Relaxed crystal structures

IrSb2 (Pa-3), relaxed in r2SCAN+rVV10:
{"group": "Pa-3", "cell": {"a": 6.424}, "sites": [["Ir", "4a", 0, 0, 0], ["Sb", "8c", 0.3723, 0.3723, 0.3723]]}

HfSb2 (I4/mcm), relaxed in r2SCAN+rVV10:
{"group": "I4/mcm", "cell": {"a": 6.788, "c": 6.14}, "sites": [["Hf", "4a", 0, 0, 0.25], ["Sb", "8h", 0.1477, 0.6477, 0]]}

HfSb2 (P4/nmm), relaxed in r2SCAN+rVV10:
{"group": "P4/nmm", "origin": 2, "cell": {"a": 4.104, "c": 8.517}, "sites": [["Hf", "2c", 0.25, 0.25, 0.2651], ["Sb", "2a", 0.75, 0.25, 0], ["Sb", "2c", 0.25, 0.25, 0.6167]]}

ScSb2 (P4/nmm), relaxed in r2SCAN+rVV10:
{"group": "P4/nmm", "origin": 2, "cell": {"a": 4.217, "c": 17.581}, "sites": [["Sc", "2c", 0.25, 0.25, 0.2445], ["Sc", "2c", 0.25, 0.25, 0.5776], ["Sb", "2c", 0.25, 0.25, 0.4127], ["Sb", "2c", 0.25, 0.25, 0.7427], ["Sb", "4f", 0.75, 0.25, 0.086]]}

ZrSb2 (P4/nmm), relaxed in r2SCAN+rVV10:
{"group": "P4/nmm", "origin": 2, "cell": {"a": 4.059, "c": 18.848}, "sites": [["Zr", "2c", 0.25, 0.25, 0.2334], ["Zr", "2c", 0.25, 0.25, 0.5556], ["Sb", "2c", 0.25, 0.25, 0.3999], ["Sb", "2c", 0.25, 0.25, 0.7145], ["Sb", "4f", 0.75, 0.25, 0.1056]]}

HfSb2 (Cmcm), relaxed in r2SCAN+rVV10:
{"group": "Cmcm", "cell": {"a": 4.066, "b": 71.355, "c": 4.061}, "sites": [["Hf", "4c", 0, 0.0604, 0.25], ["Hf", "4c", 0, 0.3834, 0.25], ["Hf", "4c", 0, 0.18, 0.25], ["Hf", "4c", 0, 0.2643, 0.25], ["Sb", "4c", 0, 0.4254, 0.25], ["Sb", "4c", 0, 0.1021, 0.25], ["Sb", "4c", 0, 0.6483, 0.25], ["Sb", "4c", 0, 0.8517, 0.25], ["Sb", "4c", 0, 0.306, 0.25], ["Sb", "4c", 0, 0.2238, 0.25], ["Sb", "4c", 0, 0.5297, 0.25], ["Sb", "4c", 0, 0.9764, 0.25]]}

HfSb2 (C2/m), relaxed in r2SCAN+rVV10:
{"group": "C2/m", "cell": {"a": 9.544, "b": 6.161, "c": 19.823, "beta": 90.42}, "sites": [["Hf", "8j", 0.9242, 0.2497, 0.0858], ["Hf", "8j", 0.9299, 0.2484, 0.3278], ["Sb", "4i", 0.1719, 0, 0.0334], ["Sb", "4i", 0.673, 0, 0.1314], ["Sb", "4i", 0.0299, 0, 0.2059], ["Sb", "4i", 0.326, 0, 0.2065], ["Sb", "4i", 0.6795, 0, 0.2774], ["Sb", "4i", 0.1819, 0, 0.3807], ["Sb", "4i", 0.5535, 0, 0.4358], ["Sb", "4i", 0.8489, 0, 0.4524]]}

HfSb2 (C2/m), relaxed in r2SCAN:
{"group": "C2/m", "cell": {"a": 9.576, "b": 6.194, "c": 19.936, "beta": 90.45}, "sites": [["Hf", "8j", 0.9231, 0.2493, 0.0861], ["Hf", "8j", 0.929, 0.2484, 0.3275], ["Sb", "4i", 0.1708, 0, 0.0332], ["Sb", "4i", 0.6716, 0, 0.1316], ["Sb", "4i", 0.0289, 0, 0.2059], ["Sb", "4i", 0.3249, 0, 0.2065], ["Sb", "4i", 0.6786, 0, 0.2773], ["Sb", "4i", 0.1811, 0, 0.3802], ["Sb", "4i", 0.5522, 0, 0.4356], ["Sb", "4i", 0.8475, 0, 0.4515]]}

TiSb2 (C2/m), relaxed in r2SCAN+rVV10:
{"group": "C2/m", "cell": {"a": 9.378, "b": 5.783, "c": 19.714, "beta": 91.2}, "sites": [["Ti", "8j", 0.9218, 0.2465, 0.0869], ["Ti", "8j", 0.9329, 0.2475, 0.3244], ["Sb", "4i", 0.1687, 0, 0.0333], ["Sb", "4i", 0.6699, 0, 0.1277], ["Sb", "4i", 0.0262, 0, 0.2041], ["Sb", "4i", 0.33, 0, 0.2046], ["Sb", "4i", 0.6815, 0, 0.2766], ["Sb", "4i", 0.1866, 0, 0.372], ["Sb", "4i", 0.5499, 0, 0.4331], ["Sb", "4i", 0.856, 0, 0.4464]]}

TiSb2 (C2/m), relaxed in PBEsol:
{"group": "C2/m", "cell": {"a": 9.346, "b": 5.725, "c": 19.486, "beta": 91.1}, "sites": [["Ti", "8j", 0.9247, 0.2486, 0.0849], ["Ti", "8j", 0.9356, 0.2471, 0.3239], ["Sb", "4i", 0.1717, 0, 0.0344], ["Sb", "4i", 0.673, 0, 0.1247], ["Sb", "4i", 0.0277, 0, 0.2029], ["Sb", "4i", 0.334, 0, 0.2038], ["Sb", "4i", 0.6845, 0, 0.2758], ["Sb", "4i", 0.1892, 0, 0.3714], ["Sb", "4i", 0.5531, 0, 0.4329], ["Sb", "4i", 0.8611, 0, 0.4472]]}

TiSb2 (Pnnm), relaxed in r2SCAN+rVV10:
{"group": "Pnnm", "cell": {"a": 9.561, "b": 14.568, "c": 3.789}, "sites": [["Ti", "4g", 0.023, 0.2488, 0], ["Ti", "4g", 0.1662, 0.5074, 0], ["Sb", "4g", 0.1236, 0.0569, 0], ["Sb", "4g", 0.2665, 0.7006, 0], ["Sb", "4g", 0.3444, 0.3475, 0], ["Sb", "4g", 0.4853, 0.8965, 0]]}

TiSb2 (Pnma), relaxed in r2SCAN+rVV10:
{"group": "Pnma", "cell": {"a": 7.285, "b": 3.885, "c": 9.195}, "sites": [["Ti", "4c", 0.245, 0.25, 0.1605], ["Sb", "4c", 0.0582, 0.25, 0.8506], ["Sb", "4c", 0.1372, 0.25, 0.453]]}
